Relaxed structures from a DFT study of AlH(CH3)2 adsorbed on Al/Ir-terminated IrAl(110)

They can include metastable forms and reference structures, such as a clean host or a free molecule. Learned potentials proposed many of the starting structures, and made any amorphous part.

A slab (Al33C2H7Ir32), relaxed in rev-vdW-DF2 with the first 32 atoms held:
74
Lattice="10.4141 0 0 -3.4714 9.8185 0 0 0 25" pbc="T T F"
Ir 0.868 1.227 6
Al 3.471 1.227 6
Ir 6.075 1.227 6
Al 8.678 1.227 6
Al 0 3.682 6
Ir 2.603 3.682 6
Al 5.207 3.682 6
Ir 7.81 3.682 6
Ir -0.868 6.136 6
Al 1.736 6.136 6
Ir 4.339 6.136 6
Al 6.943 6.136 6
Al -1.736 8.591 6
Ir 0.868 8.591 6
Al 3.471 8.591 6
Ir 6.075 8.591 6
Al 0 0 8.126
Ir 2.603 0 8.126
Al 5.207 0 8.126
Ir 7.81 0 8.126
Ir -0.868 2.455 8.126
Al 1.736 2.455 8.126
Ir 4.339 2.455 8.126
Al 6.943 2.455 8.126
Al -1.736 4.909 8.126
Ir 0.868 4.909 8.126
Al 3.471 4.909 8.126
Ir 6.075 4.909 8.126
Ir -2.603 7.364 8.126
Al 0 7.364 8.126
Ir 2.603 7.364 8.126
Al 5.207 7.364 8.126
Ir 0.876 1.221 10.19
Ir 6.074 1.228 10.198
Ir 2.602 3.682 10.193
Al 5.199 3.669 10.246
Ir 7.803 3.696 10.214
Ir 4.344 6.131 10.196
Ir -0.911 6.154 10.237
Ir 0.861 8.595 10.195
Ir 6.111 8.564 10.222
Al 3.479 1.239 10.263
Al 8.676 1.227 10.254
Al -0.003 3.686 10.274
Al 1.736 6.142 10.257
Al 6.946 6.135 10.327
Al -1.732 8.593 10.298
Al 3.474 8.592 10.273
Ir 2.632 0.044 12.267
Ir 7.81 0.021 12.268
Ir 9.541 2.432 12.257
Ir 4.348 2.479 12.273
Ir 0.891 4.93 12.26
Ir 6.043 4.905 12.319
Ir 2.587 7.366 12.273
Al 0.009 7.364 12.446
Al 5.225 0.017 12.517
Al 10.4 0.033 12.467
Al 1.736 2.482 12.499
Al 6.95 2.478 12.537
Ir -2.614 7.436 12.501
Al 5.152 7.382 12.456
Al 3.472 4.927 12.557
Al -1.658 4.838 12.664
Al 7.028 5.752 14.428
H 8.554 4.932 14.452
C -2.259 7.83 14.655
H -1.519 8.645 14.686
H 7.275 8.2 15.203
H -1.776 7.029 15.256
C 6.115 5.783 16.161
H 5.298 6.523 16.151
H 5.662 4.798 16.35
H 6.787 6.023 16.998

A slab (Al33C2H7Ir32), relaxed in rev-vdW-DF2 with the first 32 atoms held:
74
Lattice="10.4141 0 0 -3.4714 9.8185 0 0 0 25" pbc="T T F"
Ir 0.868 1.227 6
Al 3.471 1.227 6
Ir 6.075 1.227 6
Al 8.678 1.227 6
Al 0 3.682 6
Ir 2.603 3.682 6
Al 5.207 3.682 6
Ir 7.81 3.682 6
Ir -0.868 6.136 6
Al 1.736 6.136 6
Ir 4.339 6.136 6
Al 6.943 6.136 6
Al -1.736 8.591 6
Ir 0.868 8.591 6
Al 3.471 8.591 6
Ir 6.075 8.591 6
Al 0 0 8.126
Ir 2.603 0 8.126
Al 5.207 0 8.126
Ir 7.81 0 8.126
Ir -0.868 2.455 8.126
Al 1.736 2.455 8.126
Ir 4.339 2.455 8.126
Al 6.943 2.455 8.126
Al -1.736 4.909 8.126
Ir 0.868 4.909 8.126
Al 3.471 4.909 8.126
Ir 6.075 4.909 8.126
Ir -2.603 7.364 8.126
Al 0 7.364 8.126
Ir 2.603 7.364 8.126
Al 5.207 7.364 8.126
Ir 0.869 1.225 10.197
Ir 6.084 1.225 10.206
Ir 2.6 3.684 10.191
Ir 7.807 3.679 10.208
Ir -0.868 6.138 10.199
Ir 4.337 6.138 10.197
Ir 0.867 8.591 10.204
Ir 6.064 8.597 10.192
Al 3.474 1.225 10.266
Al 8.675 1.235 10.284
Al 0 3.687 10.268
Al 5.213 3.679 10.274
Al 1.731 6.134 10.272
Al 6.944 6.142 10.266
Al -1.739 8.59 10.272
Al 3.464 8.585 10.271
Ir 2.607 0 12.276
Ir 4.337 2.45 12.257
Ir -0.855 2.47 12.264
Ir 0.869 4.907 12.279
Ir 6.081 4.924 12.267
Ir -2.605 7.365 12.274
Ir 2.594 7.353 12.272
Ir 4.338 9.815 12.308
Al 5.225 0.012 12.531
Al 1.74 2.456 12.514
Al -1.733 4.917 12.517
Al 3.471 4.906 12.494
Al -0.007 7.36 12.527
Al 5.211 7.385 12.518
Al 6.937 9.807 12.499
Al 6.928 2.474 12.78
H 6.944 2.322 14.5
Al 7.401 0.608 14.8
H 4.786 0.12 15.181
H 9.762 1.43 15.471
C 2.283 9.721 15.666
H 2.352 8.626 15.778
C 9.065 0.672 15.865
H 6.118 9.52 15.855
H 5.694 0.344 16.677
H 8.853 0.92 16.918

A slab (Al33C2H7Ir32), relaxed in rev-vdW-DF2 with the first 32 atoms held:
74
Lattice="10.4141 0 0 -3.4714 9.8185 0 0 0 25" pbc="T T F"
Ir 0.868 1.227 6
Al 3.471 1.227 6
Ir 6.075 1.227 6
Al 8.678 1.227 6
Al 0 3.682 6
Ir 2.603 3.682 6
Al 5.207 3.682 6
Ir 7.81 3.682 6
Ir -0.868 6.136 6
Al 1.736 6.136 6
Ir 4.339 6.136 6
Al 6.943 6.136 6
Al -1.736 8.591 6
Ir 0.868 8.591 6
Al 3.471 8.591 6
Ir 6.075 8.591 6
Al 0 0 8.126
Ir 2.603 0 8.126
Al 5.207 0 8.126
Ir 7.81 0 8.126
Ir -0.868 2.455 8.126
Al 1.736 2.455 8.126
Ir 4.339 2.455 8.126
Al 6.943 2.455 8.126
Al -1.736 4.909 8.126
Ir 0.868 4.909 8.126
Al 3.471 4.909 8.126
Ir 6.075 4.909 8.126
Ir -2.603 7.364 8.126
Al 0 7.364 8.126
Ir 2.603 7.364 8.126
Al 5.207 7.364 8.126
Ir 0.906 1.202 10.219
Ir 6.07 1.235 10.202
Ir 2.613 3.68 10.201
Ir 7.81 3.68 10.197
Ir -0.873 6.139 10.198
Ir 4.338 6.136 10.197
Ir 0.83 8.62 10.219
Ir 6.079 8.587 10.198
Al 3.483 1.244 10.308
Al 8.684 1.225 10.264
Al 0 3.677 10.273
Al 5.214 3.691 10.259
Al 1.731 6.141 10.264
Al 6.936 6.127 10.273
Al -1.747 8.576 10.289
Al 3.466 8.59 10.273
Ir 7.823 0.003 12.27
Ir 9.538 2.439 12.269
Ir 4.348 2.466 12.344
Ir 0.867 4.922 12.27
Ir 6.059 4.886 12.279
Ir 2.593 7.35 12.269
Ir 7.787 7.33 12.28
Ir -0.881 9.796 12.438
Al 1.712 2.49 12.479
Al 8.675 4.883 12.515
Al 0.002 7.354 12.506
Al 5.184 7.351 12.514
Al 1.778 9.807 12.482
Al 6.934 9.817 12.504
Al 6.939 2.441 12.557
Al 3.46 4.901 12.557
H -1.067 9.58 14.05
Al 3.608 1.411 14.562
H 1.375 2.785 15.146
H 2.188 9.586 15.133
C 4.961 0.448 15.649
C 2.26 2.37 15.657
H 5.581 1.192 16.178
H 2.753 3.217 16.165
H 1.887 1.684 16.438
H 0.964 9.666 16.412

A slab (Al33C2H7Ir32), relaxed in rev-vdW-DF2 with the first 32 atoms held:
74
Lattice="10.4141 0 0 -3.4714 9.8185 0 0 0 25" pbc="T T F"
Ir 0.868 1.227 6
Al 3.471 1.227 6
Ir 6.075 1.227 6
Al 8.678 1.227 6
Al 0 3.682 6
Ir 2.603 3.682 6
Al 5.207 3.682 6
Ir 7.81 3.682 6
Ir -0.868 6.136 6
Al 1.736 6.136 6
Ir 4.339 6.136 6
Al 6.943 6.136 6
Al -1.736 8.591 6
Ir 0.868 8.591 6
Al 3.471 8.591 6
Ir 6.075 8.591 6
Al 0 0 8.126
Ir 2.603 0 8.126
Al 5.207 0 8.126
Ir 7.81 0 8.126
Ir -0.868 2.455 8.126
Al 1.736 2.455 8.126
Ir 4.339 2.455 8.126
Al 6.943 2.455 8.126
Al -1.736 4.909 8.126
Ir 0.868 4.909 8.126
Al 3.471 4.909 8.126
Ir 6.075 4.909 8.126
Ir -2.603 7.364 8.126
Al 0 7.364 8.126
Ir 2.603 7.364 8.126
Al 5.207 7.364 8.126
Ir 0.88 1.22 10.193
Ir 6.081 1.227 10.199
Ir 2.615 3.672 10.187
Ir 7.764 3.705 10.238
Ir 4.376 6.105 10.222
Ir -0.91 6.172 10.232
Ir 0.872 8.587 10.199
Ir 6.12 8.563 10.22
Al 3.481 1.223 10.258
Al 8.682 1.222 10.26
Al 0.01 3.676 10.267
Al 5.208 3.664 10.307
Al 1.733 6.137 10.258
Al 6.933 6.124 10.329
Al -1.714 8.609 10.288
Al 3.474 8.592 10.272
Ir 2.656 0.027 12.284
Ir 7.841 -0.001 12.271
Ir -0.842 2.408 12.27
Ir 4.332 2.4 12.288
Al -1.618 4.817 12.349
Ir 0.914 4.903 12.268
Ir 2.619 7.334 12.269
Al 3.466 4.868 12.413
Al 5.173 7.398 12.39
Al 0.03 0.017 12.473
Al 6.956 2.398 12.519
Ir 6.121 4.861 12.537
Ir -2.552 7.361 12.473
Al 0.054 7.367 12.523
Al 1.741 2.453 12.559
Al 1.781 9.787 12.555
H 7.56 7.941 13.989
Al 7.41 5.901 14.4
C 5.293 5.056 14.623
H 4.196 5.181 14.617
H 5.504 4.149 15.203
H 5.545 5.93 15.284
H -1.175 5.72 16.149
C 8.141 5.667 16.192
H 7.861 4.695 16.626
H 7.795 6.457 16.878
